Relaxed structures: NaAg2Cl3

In NaAg2Cl3, one Cl atom in 15 (next to 5 Ag and 1 Na) was replaced by Se, Br or I. All runs used one cell of 30 atoms, in which the atoms and the lattice relaxed.

NaAg2Cl3 (I4/mmm), relaxed in MS-PBEl (VASP):
{"group": "I4/mmm", "cell": {"a": 3.998, "c": 16.993}, "sites": [["Ag", "4e", 0, 0, 0.3339], ["Cl", "2b", 0, 0, 0.5], ["Cl", "4e", 0, 0, 0.168], ["Na", "2a", 0, 0, 0]]}

Se substituting for Cl (next to 5 Ag and 1 Na) in NaAg2Cl3 (I4/mmm), 1 in 15, relaxed in r2SCAN (our DFT code):
{"group": "I4", "cell": {"a": 8.741, "c": 16.912}, "sites": [["Ag", "2a", 0, 0, 0.5339], ["Ag", "2a", 0, 0, 0.8679], ["Ag", "8c", 0.0999, 0.713, 0.0328], ["Ag", "8c", 0.1081, 0.7011, 0.3662], ["Cl", "2a", 0, 0, 0.3671], ["Cl", "2a", 0, 0, 0.7109], ["Cl", "8c", 0.0785, 0.7003, 0.5344], ["Cl", "8c", 0.1024, 0.701, 0.1988], ["Cl", "8c", 0.1059, 0.6865, 0.866], ["Na", "2a", 0, 0, 0.2026], ["Na", "8c", 0.0992, 0.698, 0.7006], ["Se", "2a", 0, 0, 0.0224]]}

Se substituting for Cl (next to 5 Ag and 1 Na) in NaAg2Cl3 (I4/mmm), 1 in 15, relaxed in PBEsol (our DFT code):
{"group": "I4", "cell": {"a": 8.625, "c": 16.717}, "sites": [["Ag", "2a", 0, 0, 0.5319], ["Ag", "2a", 0, 0, 0.8661], ["Ag", "8c", 0.099, 0.7129, 0.0339], ["Ag", "8c", 0.1106, 0.7013, 0.3647], ["Cl", "2a", 0, 0, 0.3673], ["Cl", "2a", 0, 0, 0.7145], ["Cl", "8c", 0.0759, 0.702, 0.5337], ["Cl", "8c", 0.1025, 0.7011, 0.1982], ["Cl", "8c", 0.1086, 0.6818, 0.8684], ["Na", "2a", 0, 0, 0.2017], ["Na", "8c", 0.0993, 0.698, 0.701], ["Se", "2a", 0, 0, 0.0186]]}

Se substituting for Cl (next to 5 Ag and 1 Na) in NaAg2Cl3 (I4/mmm), 1 in 15, relaxed in MS-PBEl (VASP):
{"group": "I4", "cell": {"a": 8.823, "c": 17.614}, "sites": [["Ag", "2a", 0, 0, 0.526], ["Ag", "2a", 0, 0, 0.8697], ["Ag", "8c", 0.0899, 0.7195, 0.035], ["Ag", "8c", 0.1105, 0.7001, 0.3654], ["Cl", "2a", 0, 0, 0.3658], ["Cl", "2a", 0, 0, 0.7238], ["Cl", "8c", 0.0594, 0.702, 0.5364], ["Cl", "8c", 0.1027, 0.7041, 0.1968], ["Cl", "8c", 0.1136, 0.6798, 0.8639], ["Na", "2a", 0, 0, 0.2089], ["Na", "8c", 0.0955, 0.6978, 0.7004], ["Se", "2a", 0, 0, 0.0146]]}

Se substituting for Cl (next to 5 Ag and 1 Na) in NaAg2Cl3 (I4/mmm), 1 in 15, relaxed in HSE06 (our DFT code):
{"group": "I4", "cell": {"a": 8.811, "c": 17.121}, "sites": [["Ag", "2a", 0, 0, 0.5305], ["Ag", "2a", 0, 0, 0.8687], ["Ag", "8c", 0.0989, 0.7135, 0.0334], ["Ag", "8c", 0.1071, 0.7005, 0.3654], ["Cl", "2a", 0, 0, 0.3658], ["Cl", "2a", 0, 0, 0.7145], ["Cl", "8c", 0.0774, 0.7005, 0.535], ["Cl", "8c", 0.1022, 0.7013, 0.1982], ["Cl", "8c", 0.1081, 0.6859, 0.8664], ["Na", "2a", 0, 0, 0.2027], ["Na", "8c", 0.0988, 0.6985, 0.7007], ["Se", "2a", 0, 0, 0.0212]]}

Br substituting for Cl (next to 5 Ag and 1 Na) in NaAg2Cl3 (I4/mmm), 1 in 15, relaxed in r2SCAN (our DFT code):
{"group": "I4", "cell": {"a": 8.817, "c": 16.78}, "sites": [["Ag", "2a", 0, 0, 0.5339], ["Ag", "2a", 0, 0, 0.8615], ["Ag", "8c", 0.1017, 0.6941, 0.0335], ["Ag", "8c", 0.1017, 0.6995, 0.3665], ["Br", "2a", 0, 0, 0.0297], ["Cl", "2a", 0, 0, 0.3695], ["Cl", "2a", 0, 0, 0.7], ["Cl", "8c", 0.0984, 0.701, 0.5327], ["Cl", "8c", 0.1007, 0.6998, 0.2004], ["Cl", "8c", 0.1015, 0.6975, 0.8669], ["Na", "2a", 0, 0, 0.2053], ["Na", "8c", 0.1004, 0.699, 0.7]]}

Br substituting for Cl (next to 5 Ag and 1 Na) in NaAg2Cl3 (I4/mmm), 1 in 15, relaxed in PBEsol (our DFT code):
{"group": "I4", "cell": {"a": 8.704, "c": 16.509}, "sites": [["Ag", "2a", 0, 0, 0.5353], ["Ag", "2a", 0, 0, 0.8605], ["Ag", "8c", 0.1015, 0.6946, 0.0348], ["Ag", "8c", 0.102, 0.6997, 0.3652], ["Br", "2a", 0, 0, 0.0274], ["Cl", "2a", 0, 0, 0.3716], ["Cl", "2a", 0, 0, 0.7006], ["Cl", "8c", 0.0978, 0.7011, 0.5305], ["Cl", "8c", 0.1008, 0.7, 0.2003], ["Cl", "8c", 0.102, 0.6968, 0.869], ["Na", "2a", 0, 0, 0.2058], ["Na", "8c", 0.1003, 0.6989, 0.7]]}

Br substituting for Cl (next to 5 Ag and 1 Na) in NaAg2Cl3 (I4/mmm), 1 in 15, relaxed in MS-PBEl (VASP):
{"group": "I4", "cell": {"a": 8.949, "c": 17.128}, "sites": [["Ag", "2a", 0, 0, 0.1341], ["Ag", "2a", 0, 0, 0.4612], ["Ag", "8c", 0.1012, 0.6957, 0.6337], ["Ag", "8c", 0.1022, 0.6991, 0.9658], ["Br", "2a", 0, 0, 0.6275], ["Cl", "2a", 0, 0, 0.3023], ["Cl", "2a", 0, 0, 0.97], ["Cl", "8c", 0.0957, 0.7011, 0.1327], ["Cl", "8c", 0.1004, 0.7, 0.7999], ["Cl", "8c", 0.1037, 0.696, 0.4668], ["Na", "2a", 0, 0, 0.8087], ["Na", "8c", 0.1026, 0.6986, 0.3002]]}

Br substituting for Cl (next to 5 Ag and 1 Na) in NaAg2Cl3 (I4/mmm), 1 in 15, relaxed in HSE06 (our DFT code):
{"group": "I4", "cell": {"a": 8.905, "c": 16.929}, "sites": [["Ag", "2a", 0, 0, 0.5338], ["Ag", "2a", 0, 0, 0.8617], ["Ag", "8c", 0.1017, 0.6995, 0.3663], ["Ag", "8c", 0.1017, 0.695, 0.0337], ["Br", "2a", 0, 0, 0.029], ["Cl", "2a", 0, 0, 0.3692], ["Cl", "2a", 0, 0, 0.701], ["Cl", "8c", 0.097, 0.7009, 0.5327], ["Cl", "8c", 0.1007, 0.7001, 0.2003], ["Cl", "8c", 0.1021, 0.697, 0.867], ["Na", "2a", 0, 0, 0.2054], ["Na", "8c", 0.1003, 0.6989, 0.7001]]}

I substituting for Cl (next to 5 Ag and 1 Na) in NaAg2Cl3 (I4/mmm), 1 in 15, relaxed in r2SCAN (our DFT code):
{"group": "I4", "cell": {"a": 8.85, "c": 16.926}, "sites": [["Ag", "2a", 0, 0, 0.5347], ["Ag", "2a", 0, 0, 0.8563], ["Ag", "8c", 0.103, 0.6885, 0.033], ["Ag", "8c", 0.1051, 0.6993, 0.3666], ["Cl", "2a", 0, 0, 0.3721], ["Cl", "2a", 0, 0, 0.701], ["Cl", "8c", 0.0945, 0.7026, 0.5335], ["Cl", "8c", 0.102, 0.7, 0.201], ["Cl", "8c", 0.1044, 0.692, 0.8653], ["I", "2a", 0, 0, 0.0256], ["Na", "2a", 0, 0, 0.2124], ["Na", "8c", 0.1007, 0.6972, 0.7]]}

I substituting for Cl (next to 5 Ag and 1 Na) in NaAg2Cl3 (I4/mmm), 1 in 15, relaxed in PBEsol (our DFT code):
{"group": "I4", "cell": {"a": 8.733, "c": 16.673}, "sites": [["Ag", "2a", 0, 0, 0.5354], ["Ag", "2a", 0, 0, 0.8556], ["Ag", "8c", 0.1026, 0.6896, 0.0345], ["Ag", "8c", 0.1063, 0.6998, 0.3655], ["Cl", "2a", 0, 0, 0.3739], ["Cl", "2a", 0, 0, 0.7025], ["Cl", "8c", 0.0935, 0.7031, 0.5316], ["Cl", "8c", 0.1022, 0.7004, 0.2003], ["Cl", "8c", 0.1061, 0.6894, 0.8674], ["I", "2a", 0, 0, 0.0228], ["Na", "2a", 0, 0, 0.213], ["Na", "8c", 0.1005, 0.697, 0.6999]]}

I substituting for Cl (next to 5 Ag and 1 Na) in NaAg2Cl3 (I4/mmm), 1 in 15, relaxed in MS-PBEl (VASP):
{"group": "I4", "cell": {"a": 8.958, "c": 17.406}, "sites": [["Ag", "2a", 0, 0, 0.5284], ["Ag", "2a", 0, 0, 0.8588], ["Ag", "8c", 0.1009, 0.6933, 0.0348], ["Ag", "8c", 0.1076, 0.7002, 0.3661], ["Cl", "2a", 0, 0, 0.3681], ["Cl", "2a", 0, 0, 0.7112], ["Cl", "8c", 0.0881, 0.7044, 0.5357], ["Cl", "8c", 0.1015, 0.7009, 0.1986], ["Cl", "8c", 0.1113, 0.6845, 0.8659], ["I", "2a", 0, 0, 0.019], ["Na", "2a", 0, 0, 0.2097], ["Na", "8c", 0.1017, 0.6979, 0.7002]]}

I substituting for Cl (next to 5 Ag and 1 Na) in NaAg2Cl3 (I4/mmm), 1 in 15, relaxed in HSE06 (our DFT code):
{"group": "I4", "cell": {"a": 8.933, "c": 17.113}, "sites": [["Ag", "2a", 0, 0, 0.5332], ["Ag", "2a", 0, 0, 0.8564], ["Ag", "8c", 0.1033, 0.69, 0.0338], ["Ag", "8c", 0.1048, 0.6992, 0.3663], ["Cl", "2a", 0, 0, 0.3711], ["Cl", "2a", 0, 0, 0.7031], ["Cl", "8c", 0.0922, 0.7025, 0.5339], ["Cl", "8c", 0.1019, 0.7005, 0.2004], ["Cl", "8c", 0.1063, 0.6908, 0.8654], ["I", "2a", 0, 0, 0.0238], ["Na", "2a", 0, 0, 0.2122], ["Na", "8c", 0.1006, 0.6971, 0.7002]]}
